Relaxed surfaces of Y3BiO6 (R-3)

Miller indices refer to the conventional cell with roughly a = 9.8 Å, c = 11.6 Å. A slab's termination, or an adsorbate's site, needn't be the most stable one. Unless it was free, the lattice is the bulk crystal's, which may come from another functional.

A (21-31) slab with OH added as an adsorbate (12 Bi, 1 H, 73 O and 36 Y atoms, net moment 1 μB), relaxed in r2SCAN with the first 61 atoms held:
122
Lattice="13.5521 0 0 -0.4406 15.0133 0 0 0 24.4683" pbc="T T F"
Bi 12.937 14.783 6.162
O 6.786 12.359 6.722
O -0.166 12.875 6.796
O 11.11 14.603 7.055
O 3.994 14.424 7.154
O 10.332 10.785 7.335
O 5.518 4.597 7.429
O 12.278 4.614 7.425
O 5.693 7.997 7.429
O 12.495 7.997 7.421
O 3.486 10.93 7.356
O 9.169 6.673 7.606
O 2.372 6.78 7.622
O 0.678 0.946 7.747
Y 0.19 6.231 7.693
Y 6.926 6.221 7.692
Y 10.366 8.585 7.827
Y 3.569 8.667 7.835
Y 4.991 12.609 7.768
Y 8.217 11.497 7.896
Y 1.458 11.604 7.917
Bi 3.385 4.557 7.981
Bi 10.071 4.57 7.966
Y 11.494 12.474 8.068
Y 2.982 0.376 8.159
Y 9.665 0.416 8.206
O 7.595 0.938 8.383
Y 6.329 2.693 8.408
Y 13.058 2.823 8.406
O 10.751 2.347 8.509
O 3.963 2.414 8.514
O 9.325 13.218 8.699
O 1.12 4.25 8.908
O 7.917 4.259 8.893
O 1.932 13.347 8.918
O 8.651 9.459 9.036
O 1.868 9.611 9.045
O 13.013 11.236 9.146
O 6.373 11.287 9.279
Bi 6.482 8.967 9.456
Bi 13.258 8.967 9.456
O -0.071 6.67 9.785
O 6.705 6.67 9.785
O 4.28 8.372 9.934
O 11.056 8.372 9.934
O 5.144 13.603 10.119
O 11.92 13.603 10.119
O 3.719 4.801 10.223
O 10.496 4.801 10.223
O 5.93 2.108 10.442
O 12.706 2.108 10.442
O 2.626 0.614 10.456
O 9.402 0.614 10.456
Y 0.323 0.143 10.604
Y 7.099 0.143 10.604
Y 3.7 2.525 10.826
Y 10.476 2.525 10.826
Y 1.482 5.401 10.845
Y 8.258 5.401 10.845
Bi 2.947 13.451 10.984
Bi 9.724 13.451 10.984
Y 4.848 6.534 11.143
Y 11.641 6.519 11.133
Y 2.643 9.346 11.17
Y 9.395 9.348 11.183
Y 12.802 11.774 11.423
Y 5.965 11.885 11.39
O 0.408 9.811 11.534
O 3.73 11.165 11.5
O 10.457 11.27 11.547
O 7.168 9.811 11.619
O 7.552 13.39 11.809
O 2.112 3.529 12.015
O 8.77 3.46 12.001
O 9.461 7.017 11.961
O 2.644 7.055 11.996
O 0.736 13.298 11.961
O 6.35 5.094 12.064
O 13.167 5.137 12.087
Bi 6.614 2.817 12.606
Bi 13.448 2.859 12.615
O 13.437 0.545 12.686
O 4.513 13.389 12.714
O 6.914 0.711 12.818
O 11.247 2.436 12.945
O 4.554 2.341 12.966
O 5.306 7.55 13.105
O 12.096 7.582 13.053
O 10.117 13.665 13.289
O 9.221 9.487 13.488
O 2.351 9.603 13.523
Y 0.033 9.176 13.559
O 12.346 10.976 13.626
Y 6.895 9.071 13.703
Y 3.515 11.566 13.716
Y 10.215 11.453 13.793
Y 7.899 14.39 13.947
O 5.635 11.042 14.044
Y 11.611 0.368 14.097
Y 2.792 3.309 14.125
Y 9.547 3.281 14.128
Bi 9.852 7.308 14.107
Bi 3.002 7.381 14.14
Y 6.131 5.659 14.179
Y 12.975 5.694 14.208
Y 0.851 14.445 14.156
Y 4.262 14.903 14.162
O 2.714 1.097 14.405
O 3.945 5.212 14.412
O 10.754 5.159 14.389
O 7.741 7.072 14.432
O 7.313 3.756 14.46
O 0.671 3.928 14.531
O 9.542 1.112 14.646
O 0.87 7.284 14.581
O 2.715 13.286 14.684
O 8.331 12.278 14.884
O 6.046 14.018 15.157
O 12.657 14.587 15.285
Bi 6.51 11.955 15.798
O 6.931 9.598 15.895
H 7.513 9.186 16.535

A (21-31) slab with OH added as an adsorbate (12 Bi, 1 H, 73 O and 36 Y atoms, net moment 1 μB), relaxed in r2SCAN with the first 61 atoms held:
122
Lattice="13.5521 0 0 -0.4406 15.0133 0 0 0 24.4683" pbc="T T F"
Bi 12.937 14.783 6.162
O 6.786 12.359 6.722
O -0.166 12.875 6.796
O 11.11 14.603 7.055
O 3.994 14.424 7.154
O 10.332 10.785 7.335
O 5.518 4.597 7.429
O 12.278 4.614 7.425
O 5.693 7.997 7.429
O 12.495 7.997 7.421
O 3.486 10.93 7.356
O 9.169 6.673 7.606
O 2.372 6.78 7.622
O 0.678 0.946 7.747
Y 0.19 6.231 7.693
Y 6.926 6.221 7.692
Y 10.366 8.585 7.827
Y 3.569 8.667 7.835
Y 4.991 12.609 7.768
Y 8.217 11.497 7.896
Y 1.458 11.604 7.917
Bi 3.385 4.557 7.981
Bi 10.071 4.57 7.966
Y 11.494 12.474 8.068
Y 2.982 0.376 8.159
Y 9.665 0.416 8.206
O 7.595 0.938 8.383
Y 6.329 2.693 8.408
Y 13.058 2.823 8.406
O 10.751 2.347 8.509
O 3.963 2.414 8.514
O 9.325 13.218 8.699
O 1.12 4.25 8.908
O 7.917 4.259 8.893
O 1.932 13.347 8.918
O 8.651 9.459 9.036
O 1.868 9.611 9.045
O 13.013 11.236 9.146
O 6.373 11.287 9.279
Bi 6.482 8.967 9.456
Bi 13.258 8.967 9.456
O -0.071 6.67 9.785
O 6.705 6.67 9.785
O 4.28 8.372 9.934
O 11.056 8.372 9.934
O 5.144 13.603 10.119
O 11.92 13.603 10.119
O 3.719 4.801 10.223
O 10.496 4.801 10.223
O 5.93 2.108 10.442
O 12.706 2.108 10.442
O 2.626 0.614 10.456
O 9.402 0.614 10.456
Y 0.323 0.143 10.604
Y 7.099 0.143 10.604
Y 3.7 2.525 10.826
Y 10.476 2.525 10.826
Y 1.482 5.401 10.845
Y 8.258 5.401 10.845
Bi 2.947 13.451 10.984
Bi 9.724 13.451 10.984
Y 4.846 6.531 11.139
Y 11.624 6.522 11.129
Y 2.594 9.328 11.194
Y 9.404 9.358 11.165
Y 5.961 11.906 11.33
Y 12.842 11.802 11.386
O 3.735 11.129 11.547
O 0.362 9.745 11.574
O 7.115 9.842 11.612
O 10.477 11.241 11.568
O 7.557 13.394 11.782
O 9.405 7.037 11.949
O 0.814 13.349 11.873
O 2.115 3.529 12.016
O 8.773 3.453 12.003
O 2.629 7.057 11.988
O 6.361 5.097 12.077
O 13.153 5.127 12.087
Bi 6.624 2.826 12.635
Bi 13.454 2.863 12.629
O 13.422 0.514 12.68
O 4.655 13.252 12.794
O 6.878 0.675 12.856
O 11.253 2.419 12.942
O 4.56 2.321 12.955
O 12.001 7.589 13.039
O 5.313 7.582 13.054
O 10.091 13.623 13.332
O 9.149 9.476 13.443
O 12.52 11.302 13.471
Y 6.847 9.081 13.61
O 2.348 9.577 13.573
Y -0.18 9.252 13.686
Y 3.568 11.506 13.772
Y 10.38 11.347 13.882
Y 7.94 14.355 13.912
Y 11.613 0.342 14.089
Y 2.821 3.314 14.122
Y 9.576 3.296 14.136
Bi 2.895 7.436 14.127
Bi 9.853 7.439 14.123
Y 0.842 14.411 14.129
Y 4.267 14.87 14.121
Y 6.139 5.712 14.195
Y 12.94 5.69 14.215
O 2.744 1.044 14.357
O 10.798 5.111 14.447
O 4.009 5.16 14.425
O 7.342 3.805 14.462
O 0.696 3.95 14.523
O 5.611 10.811 14.497
O 9.528 1.081 14.62
O 0.803 7.336 14.571
O 7.622 7.274 14.612
O 2.726 13.25 14.637
O 8.321 12.218 14.905
O 11.444 9.525 15.165
O 6.058 13.964 15.258
O 12.676 14.614 15.292
Bi 6.572 12.076 15.942
H 11.506 9.501 16.123

A (21-31) slab with OH added as an adsorbate (12 Bi, 1 H, 73 O and 36 Y atoms, net moment 1 μB), relaxed in r2SCAN with the first 61 atoms held:
122
Lattice="13.5521 0 0 -0.4406 15.0133 0 0 0 24.4683" pbc="T T F"
Bi 12.937 14.783 6.162
O 6.786 12.359 6.722
O -0.166 12.875 6.796
O 11.11 14.603 7.055
O 3.994 14.424 7.154
O 10.332 10.785 7.335
O 5.518 4.597 7.429
O 12.278 4.614 7.425
O 5.693 7.997 7.429
O 12.495 7.997 7.421
O 3.486 10.93 7.356
O 9.169 6.673 7.606
O 2.372 6.78 7.622
O 0.678 0.946 7.747
Y 0.19 6.231 7.693
Y 6.926 6.221 7.692
Y 10.366 8.585 7.827
Y 3.569 8.667 7.835
Y 4.991 12.609 7.768
Y 8.217 11.497 7.896
Y 1.458 11.604 7.917
Bi 3.385 4.557 7.981
Bi 10.071 4.57 7.966
Y 11.494 12.474 8.068
Y 2.982 0.376 8.159
Y 9.665 0.416 8.206
O 7.595 0.938 8.383
Y 6.329 2.693 8.408
Y 13.058 2.823 8.406
O 10.751 2.347 8.509
O 3.963 2.414 8.514
O 9.325 13.218 8.699
O 1.12 4.25 8.908
O 7.917 4.259 8.893
O 1.932 13.347 8.918
O 8.651 9.459 9.036
O 1.868 9.611 9.045
O 13.013 11.236 9.146
O 6.373 11.287 9.279
Bi 6.482 8.967 9.456
Bi 13.258 8.967 9.456
O -0.071 6.67 9.785
O 6.705 6.67 9.785
O 4.28 8.372 9.934
O 11.056 8.372 9.934
O 5.144 13.603 10.119
O 11.92 13.603 10.119
O 3.719 4.801 10.223
O 10.496 4.801 10.223
O 5.93 2.108 10.442
O 12.706 2.108 10.442
O 2.626 0.614 10.456
O 9.402 0.614 10.456
Y 0.323 0.143 10.604
Y 7.099 0.143 10.604
Y 3.7 2.525 10.826
Y 10.476 2.525 10.826
Y 1.482 5.401 10.845
Y 8.258 5.401 10.845
Bi 2.947 13.451 10.984
Bi 9.724 13.451 10.984
Y 4.844 6.53 11.131
Y 11.639 6.52 11.141
Y 2.653 9.371 11.176
Y 9.432 9.358 11.164
Y 12.803 11.79 11.417
Y 5.948 11.898 11.404
O 0.404 9.821 11.532
O 3.752 11.161 11.518
O 10.462 11.277 11.543
O 7.198 9.768 11.553
O 7.557 13.401 11.804
O 0.712 13.347 11.908
O 2.111 3.537 12.013
O 8.767 3.457 12
O 9.427 7.025 11.988
O 2.642 7.056 11.995
O 6.362 5.103 12.07
O 13.163 5.166 12.095
Bi 6.61 2.819 12.617
Bi 13.447 2.874 12.611
O 13.415 0.578 12.681
O 4.592 13.342 12.748
O 6.884 0.7 12.845
O 4.549 2.342 12.959
O 11.247 2.465 12.952
O 5.328 7.571 13.057
O 12.058 7.605 13.067
O 10.131 13.7 13.261
Y 6.908 9.072 13.538
O 9.2 9.51 13.49
O 2.349 9.579 13.515
Y 0.02 9.201 13.554
O 12.35 11.003 13.623
Y 10.205 11.49 13.795
Y 3.572 11.539 13.873
Y 7.913 14.363 13.939
O 5.839 10.957 13.992
Y 11.598 0.398 14.101
Y 2.799 3.34 14.124
Y 9.537 3.294 14.129
Bi 9.835 7.327 14.128
Bi 2.971 7.426 14.13
Y 0.825 14.495 14.128
Y 4.236 14.904 14.125
Y 6.136 5.692 14.184
Y 12.965 5.707 14.215
O 2.712 1.133 14.394
O 3.986 5.21 14.416
O 10.732 5.187 14.394
O 7.323 3.795 14.46
O 0.669 3.95 14.53
O 9.518 1.117 14.633
O 7.684 7.197 14.559
O 0.856 7.3 14.574
O 2.656 13.358 14.55
O 8.361 12.307 14.838
O 6.015 13.957 15.221
O 12.64 14.622 15.288
Bi 6.452 11.993 15.801
O 4.149 11.336 16.04
H 3.605 11.908 16.59

A (21-31) slab with OH added as an adsorbate (12 Bi, 1 H, 73 O and 36 Y atoms, net moment 1 μB), relaxed in HSE06+D4 with the first 61 atoms held:
122
Lattice="13.5521 0 0 -0.4406 15.0133 0 0 0 24.4683" pbc="T T F"
Bi 12.937 14.783 6.162
O 6.786 12.359 6.722
O -0.166 12.875 6.796
O 11.11 14.603 7.055
O 3.994 14.424 7.154
O 10.332 10.785 7.335
O 5.518 4.597 7.429
O 12.278 4.614 7.425
O 5.693 7.997 7.429
O 12.495 7.997 7.421
O 3.486 10.93 7.356
O 9.169 6.673 7.606
O 2.372 6.78 7.622
O 0.678 0.946 7.747
Y 0.19 6.231 7.693
Y 6.926 6.221 7.692
Y 10.366 8.585 7.827
Y 3.569 8.667 7.835
Y 4.991 12.609 7.768
Y 8.217 11.497 7.896
Y 1.458 11.604 7.917
Bi 3.385 4.557 7.981
Bi 10.071 4.57 7.966
Y 11.494 12.474 8.068
Y 2.982 0.376 8.159
Y 9.665 0.416 8.206
O 7.595 0.938 8.383
Y 6.329 2.693 8.408
Y 13.058 2.823 8.406
O 10.751 2.347 8.509
O 3.963 2.414 8.514
O 9.325 13.218 8.699
O 1.12 4.25 8.908
O 7.917 4.259 8.893
O 1.932 13.347 8.918
O 8.651 9.459 9.036
O 1.868 9.611 9.045
O 13.013 11.236 9.146
O 6.373 11.287 9.279
Bi 6.482 8.967 9.456
Bi 13.258 8.967 9.456
O -0.071 6.67 9.785
O 6.705 6.67 9.785
O 4.28 8.372 9.934
O 11.056 8.372 9.934
O 5.144 13.603 10.119
O 11.92 13.603 10.119
O 3.719 4.801 10.223
O 10.496 4.801 10.223
O 5.93 2.108 10.442
O 12.706 2.108 10.442
O 2.626 0.614 10.456
O 9.402 0.614 10.456
Y 0.323 0.143 10.604
Y 7.099 0.143 10.604
Y 3.7 2.525 10.826
Y 10.476 2.525 10.826
Y 1.482 5.401 10.845
Y 8.258 5.401 10.845
Bi 2.947 13.451 10.984
Bi 9.724 13.451 10.984
Y 4.848 6.522 11.109
Y 11.624 6.515 11.099
Y 9.406 9.359 11.136
Y 2.601 9.333 11.166
Y 5.964 11.918 11.31
Y 12.847 11.811 11.358
O 0.37 9.746 11.548
O 3.715 11.148 11.512
O 10.453 11.243 11.536
O 7.109 9.834 11.579
O 0.81 13.353 11.848
O 7.559 13.397 11.758
O 9.399 7.035 11.916
O 2.101 3.517 11.987
O 8.775 3.452 11.978
O 6.359 5.079 12.042
O 2.623 7.058 11.952
O 13.15 5.128 12.057
Bi 6.629 2.827 12.594
Bi 13.451 2.878 12.593
O 13.444 0.538 12.661
O 6.878 0.689 12.831
O 4.663 13.235 12.774
O 4.581 2.395 12.909
O 11.257 2.412 12.916
O 5.311 7.563 13.012
O 11.987 7.584 12.997
O 10.1 13.634 13.293
O 9.141 9.462 13.401
O 12.496 11.281 13.411
Y 6.836 9.054 13.549
O 2.39 9.562 13.528
Y -0.22 9.239 13.627
Y 3.578 11.497 13.722
Y 10.369 11.338 13.826
Y 7.947 14.367 13.87
Y 11.622 0.344 14.048
Y 2.832 3.318 14.081
Y 9.582 3.29 14.091
Y 6.122 5.696 14.143
Bi 2.872 7.446 14.065
Bi 9.828 7.429 14.06
Y 0.854 14.434 14.089
Y 4.266 14.832 14.103
Y 12.934 5.691 14.167
O 2.784 1.035 14.308
O 7.342 3.797 14.403
O 4.019 5.136 14.39
O 10.803 5.098 14.387
O 5.625 10.801 14.423
O 0.706 3.972 14.469
O 0.791 7.349 14.493
O 7.621 7.254 14.536
O 9.54 1.077 14.571
O 2.724 13.238 14.576
O 8.327 12.224 14.829
O 11.429 9.533 15.113
O 6.072 13.944 15.21
O 12.69 14.624 15.237
Bi 6.591 12.057 15.854
H 11.503 9.529 16.067

A (21-31) slab with OH added as an adsorbate (12 Bi, 1 H, 73 O and 36 Y atoms, net moment 1 μB), relaxed in HSE06+D4 with the first 61 atoms held:
122
Lattice="13.5521 0 0 -0.4406 15.0133 0 0 0 24.4683" pbc="T T F"
Bi 12.937 14.783 6.162
O 6.786 12.359 6.722
O -0.166 12.875 6.796
O 11.11 14.603 7.055
O 3.994 14.424 7.154
O 10.332 10.785 7.335
O 5.518 4.597 7.429
O 12.278 4.614 7.425
O 5.693 7.997 7.429
O 12.495 7.997 7.421
O 3.486 10.93 7.356
O 9.169 6.673 7.606
O 2.372 6.78 7.622
O 0.678 0.946 7.747
Y 0.19 6.231 7.693
Y 6.926 6.221 7.692
Y 10.366 8.585 7.827
Y 3.569 8.667 7.835
Y 4.991 12.609 7.768
Y 8.217 11.497 7.896
Y 1.458 11.604 7.917
Bi 3.385 4.557 7.981
Bi 10.071 4.57 7.966
Y 11.494 12.474 8.068
Y 2.982 0.376 8.159
Y 9.665 0.416 8.206
O 7.595 0.938 8.383
Y 6.329 2.693 8.408
Y 13.058 2.823 8.406
O 10.751 2.347 8.509
O 3.963 2.414 8.514
O 9.325 13.218 8.699
O 1.12 4.25 8.908
O 7.917 4.259 8.893
O 1.932 13.347 8.918
O 8.651 9.459 9.036
O 1.868 9.611 9.045
O 13.013 11.236 9.146
O 6.373 11.287 9.279
Bi 6.482 8.967 9.456
Bi 13.258 8.967 9.456
O -0.071 6.67 9.785
O 6.705 6.67 9.785
O 4.28 8.372 9.934
O 11.056 8.372 9.934
O 5.144 13.603 10.119
O 11.92 13.603 10.119
O 3.719 4.801 10.223
O 10.496 4.801 10.223
O 5.93 2.108 10.442
O 12.706 2.108 10.442
O 2.626 0.614 10.456
O 9.402 0.614 10.456
Y 0.323 0.143 10.604
Y 7.099 0.143 10.604
Y 3.7 2.525 10.826
Y 10.476 2.525 10.826
Y 1.482 5.401 10.845
Y 8.258 5.401 10.845
Bi 2.947 13.451 10.984
Bi 9.724 13.451 10.984
Y 4.85 6.526 11.111
Y 11.642 6.513 11.105
Y 2.646 9.35 11.147
Y 9.399 9.347 11.155
Y 12.804 11.78 11.397
Y 5.96 11.895 11.367
O 0.408 9.811 11.502
O 3.716 11.176 11.469
O 10.443 11.275 11.514
O 7.166 9.798 11.583
O 7.55 13.393 11.783
O 9.465 7.014 11.923
O 0.727 13.304 11.936
O 2.094 3.513 11.985
O 8.773 3.459 11.977
O 6.349 5.077 12.029
O 2.643 7.053 11.961
O 13.163 5.132 12.055
Bi 6.619 2.817 12.567
Bi 13.441 2.869 12.58
O 13.447 0.565 12.665
O 4.509 13.374 12.694
O 6.903 0.723 12.796
O 4.573 2.436 12.92
O 11.249 2.431 12.922
O 12.097 7.573 13.013
O 5.305 7.537 13.059
O 10.123 13.66 13.259
O 9.219 9.478 13.441
Y 0.028 9.166 13.505
O 2.347 9.605 13.474
Y 6.888 9.051 13.64
O 12.332 10.953 13.575
Y 10.212 11.437 13.738
Y 3.51 11.548 13.672
Y 7.897 14.39 13.905
Bi 9.841 7.293 14.043
O 5.628 11.024 13.984
Y 11.612 0.365 14.054
Y 2.795 3.313 14.078
Y 9.548 3.276 14.083
Y 6.123 5.654 14.121
Bi 2.997 7.368 14.081
Y 0.855 14.461 14.113
Y 12.973 5.697 14.158
Y 4.252 14.856 14.152
O 2.747 1.09 14.343
O 10.748 5.157 14.326
O 7.74 7.052 14.346
O 7.312 3.757 14.402
O 3.931 5.225 14.355
O 0.68 3.943 14.478
O 0.873 7.276 14.506
O 9.542 1.103 14.586
O 2.703 13.27 14.63
O 8.324 12.265 14.806
O 6.054 13.992 15.11
O 12.664 14.601 15.229
Bi 6.52 11.93 15.713
O 6.922 9.571 15.824
H 7.501 9.148 16.456

A (12-32) slab (12 Bi, 72 O and 36 Y atoms), relaxed in r2SCAN:
120
Lattice="9.4794 0 0 -0.2083 11.8187 0 0 0 31.5645" pbc="T T F"
Y 0.739 6.517 7.95
O 0.359 4.509 8.06
Y 7.789 0.42 8.458
O 8.837 10.386 8.484
O 6.077 1.682 8.636
O 2.534 1.027 8.703
Bi 4.204 11.783 8.698
Bi 4.586 5.926 8.903
Y 1.566 2.973 9.04
O 8.486 6.941 9.003
O 5.257 7.97 9.147
Y 7.246 8.827 9.189
O 6.235 4.667 9.347
O 2.217 6.81 9.324
O 2.939 10.136 9.342
O 9.356 1.39 9.488
O 6.326 10.821 9.468
O 3.426 3.925 9.664
Y 1.079 11.214 9.713
Y 8.202 4.876 10.093
Y 5.343 2.853 10.346
Y 3.175 8.383 10.607
O 4.662 0.535 10.819
O 0.75 4.006 10.849
O 4.42 6.254 11.054
O 1.06 9.559 11.281
O 7.327 8.854 11.363
O 7.296 3.196 11.54
Y 2.635 4.935 11.607
Bi -0.054 7.73 11.568
Y 6.04 10.805 11.645
O 1.543 0.413 11.8
Bi 9.192 1.924 11.782
O 7.76 5.936 11.998
O 4.624 9.111 12.105
O 4.013 3.046 12.248
O 1.976 7.011 12.271
O 8.113 0.038 12.372
Y 5.981 7.249 12.417
Y 3.447 0.891 12.773
Y 0.369 10.647 13.173
Y 7.556 4.344 13.604
O -0.14 8.373 13.635
O 5.183 11.713 13.592
O 2.164 4.716 13.875
O 8.897 2.401 14.05
O 5.767 5.646 14.021
O 2.234 11.077 14.289
Bi 4.263 3.795 14.365
Y 1.375 6.75 14.391
Bi 4.179 9.634 14.37
Y 7.269 0.806 14.455
O 6.086 8.339 14.544
O 2.89 1.991 14.727
O 6.305 2.825 14.842
O 8.446 10.844 14.916
O 9.121 5.185 14.964
Y 1.047 3.274 15.266
O 3.21 7.655 15.26
Y 8.002 8.749 15.572
Y 5.175 6.689 15.992
Y 2.859 0.346 16.298
O 0.488 7.783 16.304
O 4.732 4.594 16.648
O 4.057 10.253 16.601
O 7.081 0.795 16.722
O 1.016 1.629 16.838
O 7.091 7.1 17.02
Y 6.117 2.814 17.109
Bi 8.999 5.804 17.194
Y 2.323 8.689 17.174
Bi 8.914 11.644 17.2
O 1.464 4.361 17.275
O 4.489 1.219 17.515
O 7.411 9.793 17.543
O 1.535 10.722 17.69
O 3.838 7.066 17.93
O 7.995 3.726 17.972
Y 5.622 11.095 17.96
Y 3.33 4.791 18.391
Y 0.46 2.729 18.792
Y 7.196 8.19 19.147
O 5.273 3.582 19.192
O 9.373 0.573 19.316
O 1.722 8.428 19.294
O 8.554 6.328 19.46
O 5.418 9.503 19.567
Bi 4.194 1.696 19.782
O 2.364 3.207 19.764
Y 7.138 4.634 19.919
O 6.09 0.424 20.024
Bi 3.752 7.708 19.997
Y 1.063 10.503 19.957
O 5.85 6.584 20.201
O 2.638 5.879 20.283
O 8.758 9.184 20.51
O 8.724 3.085 20.745
O 2.948 11.433 20.716
Y 0.523 7.056 20.958
Y 8.043 0.767 21.218
Y 4.975 10.563 21.471
Y 2.62 4.224 21.851
O 0.272 11.514 21.901
O 4.03 2.23 22.077
O 6.852 4.617 22.096
O 0.76 5.302 22.223
O 1.481 8.628 22.241
O 6.942 10.771 22.217
Y 5.932 6.612 22.375
O 7.92 7.468 22.418
Y 2.341 0.647 22.525
O 4.692 8.497 22.562
Bi 8.592 9.512 22.661
O 7.309 1.938 22.928
O 1.372 2.593 22.862
Bi 8.973 3.655 22.866
Y 5.597 3.199 23.106
O 4.341 5.052 23.08
O 3.339 10.93 23.505
Y 2.96 8.922 23.614

A (22-43) slab (12 Bi, 72 O and 36 Y atoms), relaxed in r2SCAN with the first 46 atoms held:
120
Lattice="9.4794 0 0 4.5314 16.0293 0 0 0 28.1193" pbc="T T F"
O 5.245 9.246 11.742
O 9.162 2.626 11.848
Y 1.065 0.666 11.851
O 6.131 5.767 12.025
Bi 4.219 7.155 12.155
O 11.786 8.542 12.284
O 8.756 11.683 12.462
Y 7.373 13.643 12.459
O 3.193 5.063 12.567
Y 7.096 10.029 12.694
O 8.514 8.234 12.945
O 11.52 13.995 12.877
O 5.531 14.827 13.135
Y 5.152 3.914 13.191
Y 8.025 6.006 13.165
O 12.179 11.123 13.221
Bi 4.115 12.975 13.178
O 4.664 1.686 13.411
O 6.189 11.954 13.479
Y 10.613 15.921 13.662
O 9.984 4.857 13.789
Y 10.336 12.306 13.897
O 8.953 14.266 13.894
O 1.392 1.378 14.071
Bi 8.959 2.765 14.201
O 7.046 4.152 14.331
O 4.016 7.294 14.508
Y 2.633 9.254 14.505
O 7.933 0.674 14.614
Y 2.356 5.639 14.74
O 6.78 9.606 14.924
O 3.774 3.845 14.991
Y 3.286 1.617 15.212
Bi 8.855 8.585 15.224
O 10.27 10.437 15.181
Y 4.944 15.554 15.237
O 7.439 6.734 15.268
O 10.929 7.565 15.525
O 4.456 13.326 15.457
Y 5.873 11.531 15.709
O 5.245 0.468 15.835
Y 5.596 7.917 15.943
O 4.214 9.877 15.94
O 10.663 13.018 16.118
Bi 8.75 14.406 16.247
O 6.838 15.793 16.377
O 1.182 1.573 8.049
Bi 13.955 15.881 7.971
O 6.064 14.488 8.148
O 4.168 4.516 8.455
Y 2.839 6.234 8.679
O 12.83 13.986 8.699
Y 2.746 2.704 8.787
O 4.091 0.896 8.929
Bi 8.963 5.767 8.968
O 7.106 6.863 9.15
O 10.611 7.464 9.196
O 4.753 10.465 9.23
Y 5.021 12.669 9.191
Y 7.906 14.857 9.245
O 7.697 3.98 9.33
O 1.634 4.628 9.464
Y 6.032 8.756 9.698
Y 5.842 5.071 9.795
O 4.406 7.087 9.838
O 9.01 0.247 10.123
O 9.717 13.799 10.084
Bi 8.975 11.615 10.16
Y 7.68 2.119 10.442
O 6.943 12.884 10.365
O 10.712 10.379 10.459
O 7.888 9.57 10.584
Y 11.784 14.411 10.555
O 2.385 2.363 11.012
Y 9.883 8.373 11.035
O 3.742 12.594 10.961
Bi 4.44 1.266 11.138
O 5.681 3.153 11.089
Y 3.271 10.404 11.092
O 9.239 5.967 11.161
O 7.317 15.514 11.206
O 6.607 0.393 11.497
Y 1.322 4.274 11.601
O 8.724 2.896 16.515
Y 7.435 4.911 16.585
O 7.709 12.327 16.662
Y 7.13 1.243 16.766
O 1.992 5.116 16.859
Bi 4.091 4.303 17.208
O 5.685 6.087 17.261
Y 9.69 11.127 17.322
Y 12.56 13.206 17.313
O 13.183 15.61 17.273
O 2.823 2.403 17.358
O 6.089 3.135 17.469
Y 10.687 7.043 17.68
O 9.341 8.854 17.77
Y 10.252 3.468 17.875
O 5.986 8.842 17.901
O 5.037 11.961 17.854
O 9.083 5.385 18.001
O 11.698 11.231 17.964
Bi 3.941 9.968 18.209
O 3.151 7.67 18.476
Y 2.525 0.461 18.56
O 8.51 14.501 18.596
Y 6.888 12.845 18.684
O 6.793 0.922 19.011
O 0.68 1.602 19.039
Y 7.651 9.049 19.201
O 8.153 11.181 19.2
O 11.809 14.116 19.198
Y 5.09 6.774 19.279
O 5.817 14.726 19.254
Bi 13.452 15.808 19.446
Y 5.505 2.666 19.546
O 4.681 4.626 19.663
Y 10.108 15.272 19.712
O 4.21 1.024 19.929
O 6.612 7.671 20.387

A (10-11) slab (4 Bi, 24 O and 12 Y atoms), relaxed in r2SCAN with the first 15 atoms held:
40
Lattice="6.7762 0 0 -0.1457 6.7746 0 0 0 28.3945" pbc="T T F"
Bi 3.097 3.164 11.78
Y 0.032 4.858 12.21
O 2.335 5.345 12.29
O 0.9 2.638 12.483
O 5.64 6.684 12.952
Y 3.556 0.108 13.482
O 3.575 2.412 13.971
O 6.562 4.278 14.423
Y 1.338 2.667 14.797
O 1.911 0.449 15.007
Bi 6.339 6.477 15.166
O 4.136 5.73 15.325
Y 4.71 3.512 15.535
O 6.262 1.901 15.909
O 2.473 3.767 16.361
O -0.047 4.414 7.783
O 2.146 0.837 8.345
Y 1.381 2.841 8.273
Bi 6.545 6.608 8.258
Y 4.998 3.808 9.037
O 4.695 5.956 9.099
O 6.375 2.019 9.19
O 2.791 3.984 9.337
Y 2.731 6.34 9.999
O 0.403 6.319 10.315
O 5.329 3.624 11.162
O 3.84 1.055 11.291
Y 6.15 1.404 11.383
Y 2.513 5.986 16.878
O 0.27 6.287 17.291
O 5.185 3.602 17.747
O 3.778 0.754 18.02
Y 6.025 1.389 18.143
Bi 2.832 2.934 18.865
Y -0.098 4.782 18.858
O 0.697 2.657 19.097
O 2.172 5.242 19.106
O 5.595 6.424 19.746
Y 3.534 6.706 20.08
O 3.37 1.907 20.64

A (02-21) slab (6 Bi, 36 O and 18 Y atoms), relaxed in r2SCAN with the first 26 atoms held:
60
Lattice="9.4794 0 0 -4.5314 8.3262 0 0 0 27.619" pbc="T T F"
Y 5.569 1.266 11.589
Y 1.758 2.881 11.661
O 2.075 5.151 11.667
O -0.341 7.81 11.852
O 7.463 0.189 12.033
Y 6.221 4.804 12.09
O 0.922 0.851 12.626
O 3.61 2.089 12.604
Bi 0 5.633 12.615
Y 3.258 6.462 13.141
O 6.548 2.751 13.198
O 0.341 3.457 13.379
Y 2.773 0.06 13.57
Y 8.442 1.674 13.642
O -2.075 6.116 13.563
O 4.838 5.166 14.016
O 1.416 6.016 14.428
Bi 4.636 2.879 14.585
O 3.324 8.068 14.742
O 4.433 0.591 15.154
Y 0.829 4.083 15.529
Y -2.981 5.697 15.6
O -2.665 7.967 15.607
O -0.549 2.3 15.791
O 2.723 3.006 15.972
Y 1.482 7.621 16.03
O 7.009 2.124 7.898
Y -3.48 6.555 7.93
Y 6.668 0.015 8.093
O -1.625 5.572 8.149
O 4.807 4.883 8.285
Bi 4.665 2.741 8.59
O 4.014 7.52 8.58
O 1.344 6.43 8.814
Y -1.53 3.591 9.21
O -2.665 7.901 9.375
O 5.103 0.626 9.489
Y 3.127 5.5 9.713
Y -0.663 6.997 9.679
O 3.025 3.284 9.844
O -0.003 2.436 10.311
O 5.976 3.18 10.35
Bi 0.024 0.179 10.577
O -1.416 5.162 10.889
O 4.673 6.148 11.319
Bi 9.191 0.01 16.67
O 5.698 3.655 16.66
O -1.099 4.966 16.712
Y 3.042 0.854 16.984
O 4.795 6.208 17.008
O 1.65 5.461 17.295
O 7.127 0.636 17.437
Y 7.557 2.752 17.396
Y 3.691 4.402 17.463
O -0.156 7.648 17.659
O 1.402 0.621 18.436
Bi -0.114 5.712 18.437
O -0.396 3.264 18.942
O 3.094 3.012 18.981
Y 1.298 2.245 19.617
